Relaxed surfaces of Pu2Sn (P63/mmc)

Miller indices refer to the conventional cell with roughly a = 5.4 Å, c = 6.5 Å. A slab's termination, or an adsorbate's site, needn't be the most stable one. Unless it was free, the lattice is the bulk crystal's, which may come from another functional.

A (11-20) slab (16 Pu and 8 Sn atoms, net moment 96.1 μB), relaxed in r2SCAN:
24
Lattice="6.5257 0 0 0 9.3992 0 0 0 23.38" pbc="T T F"
Pu 4.894 3.216 7.483
Pu 1.631 6.184 7.483
Sn 1.631 2.955 7.613
Sn 4.894 6.444 7.613
Pu 0 0 7.772
Pu 3.263 0 7.772
Pu 0 4.7 10.189
Pu 3.263 4.7 10.189
Sn 4.894 1.587 10.266
Sn 1.631 7.812 10.266
Pu 1.631 1.546 10.438
Pu 4.894 7.853 10.438
Pu 4.894 3.154 12.942
Pu 1.631 6.246 12.942
Sn 1.631 3.113 13.114
Sn 4.894 6.287 13.114
Pu 0 0 13.191
Pu 3.263 0 13.191
Pu 0 4.7 15.608
Pu 3.263 4.7 15.608
Sn 4.894 1.745 15.766
Sn 1.631 7.655 15.766
Pu 1.631 1.484 15.897
Pu 4.894 7.915 15.897

A (10-12) slab (16 Pu and 8 Sn atoms, net moment 96 μB), relaxed in r2SCAN:
24
Lattice="5.4267 0 0 0 11.4425 0 0 0 24.1741" pbc="T T F"
Sn 0 5.311 7.705
Pu 2.713 11.367 7.737
Pu 2.713 7.351 8.059
Pu 0 1.88 8.161
Sn 0 9.787 8.328
Pu 2.713 4.016 8.413
Pu 0 7.311 10.331
Sn 2.713 1.578 10.4
Pu 2.713 9.395 10.678
Pu 0 3.741 10.799
Pu 0 0.091 11.074
Sn 2.713 5.923 11.133
Sn 0 9.102 13.041
Pu 2.713 3.492 13.1
Pu 2.713 11.284 13.375
Pu 0 5.63 13.496
Sn 0 2.005 13.774
Pu 2.713 7.714 13.843
Sn 2.713 5.239 15.846
Pu 0 11.01 15.761
Pu 2.713 1.703 16.013
Pu 0 7.674 16.115
Pu 0 3.658 16.437
Sn 2.713 9.715 16.469

A (10-10) slab (24 Pu and 12 Sn atoms, net moment 144.1 μB), relaxed in r2SCAN:
36
Lattice="6.5257 0 0 0 10.8533 0 0 0 29.3389" pbc="T T F"
Pu 0.016 0.012 8.028
Pu 3.246 0.012 8.028
Sn 4.894 2.595 9.072
Pu 1.631 2.81 9.13
Pu 1.631 8.051 9.101
Sn 4.894 8.283 9.052
Pu 4.894 5.436 10.464
Sn 1.631 0.002 10.834
Sn 1.631 5.435 10.82
Pu 4.894 0.009 10.867
Pu 3.264 8.124 12.242
Pu 6.525 8.124 12.242
Pu 3.268 2.741 12.284
Pu 6.521 2.741 12.284
Sn 4.894 5.418 13.74
Pu 1.631 5.393 13.913
Pu 1.631 0.042 13.957
Sn 4.894 0.009 13.96
Pu 4.894 2.747 15.426
Sn 1.631 8.131 15.378
Pu 4.894 8.098 15.382
Sn 1.631 2.722 15.599
Pu 0.001 0.016 17.097
Pu 3.262 0.016 17.097
Pu 0.005 5.399 17.055
Pu 3.258 5.399 17.055
Sn 4.894 2.705 18.518
Pu 1.631 8.131 18.472
Sn 4.894 8.138 18.505
Pu 1.631 2.704 18.875
Pu 4.894 0.089 20.238
Pu 4.894 5.33 20.209
Sn 1.631 5.545 20.267
Sn 1.631 10.71 20.287
Pu 3.279 8.128 21.311
Pu 6.509 8.128 21.311

A (21-30) slab (24 Pu and 12 Sn atoms, net moment 144.2 μB), relaxed in r2SCAN with the first 16 atoms held:
36
Lattice="6.5257 0 0 0 14.3576 0 0 0 25.3056" pbc="T T F"
Sn 1.631 13.332 10.58
Pu 4.894 13.332 10.58
Pu 0 10.255 11.173
Pu 3.263 10.255 11.173
Pu 1.631 7.179 11.765
Sn 4.894 7.179 11.765
Sn 1.631 4.102 12.357
Pu 4.894 4.102 12.357
Pu 0 1.026 12.949
Pu 3.263 1.026 12.949
Pu 1.631 12.306 13.541
Sn 4.894 12.306 13.541
Sn 1.631 9.23 14.133
Pu 4.894 9.23 14.133
Pu 0 6.153 14.725
Pu 3.263 6.153 14.725
Pu 0.007 14.22 7.929
Pu 3.256 14.22 7.929
Sn 4.894 11.405 8.133
Pu 1.631 11.104 8.167
Pu 4.894 8.265 8.718
Sn 1.631 8.006 8.762
Pu 3.267 5.185 9.575
Pu 6.522 5.185 9.575
Sn 4.894 2.142 9.705
Pu 1.631 2.097 9.93
Sn 4.894 3.112 15.267
Pu 1.631 2.932 15.439
Pu 4.894 0.049 15.988
Sn 1.631 14.174 16.018
Pu 3.267 11.249 16.287
Pu 6.521 11.249 16.287
Sn 4.894 8.393 17.126
Pu 1.631 8.317 17.213
Sn 1.631 5.266 17.458
Pu 4.894 5.246 17.665
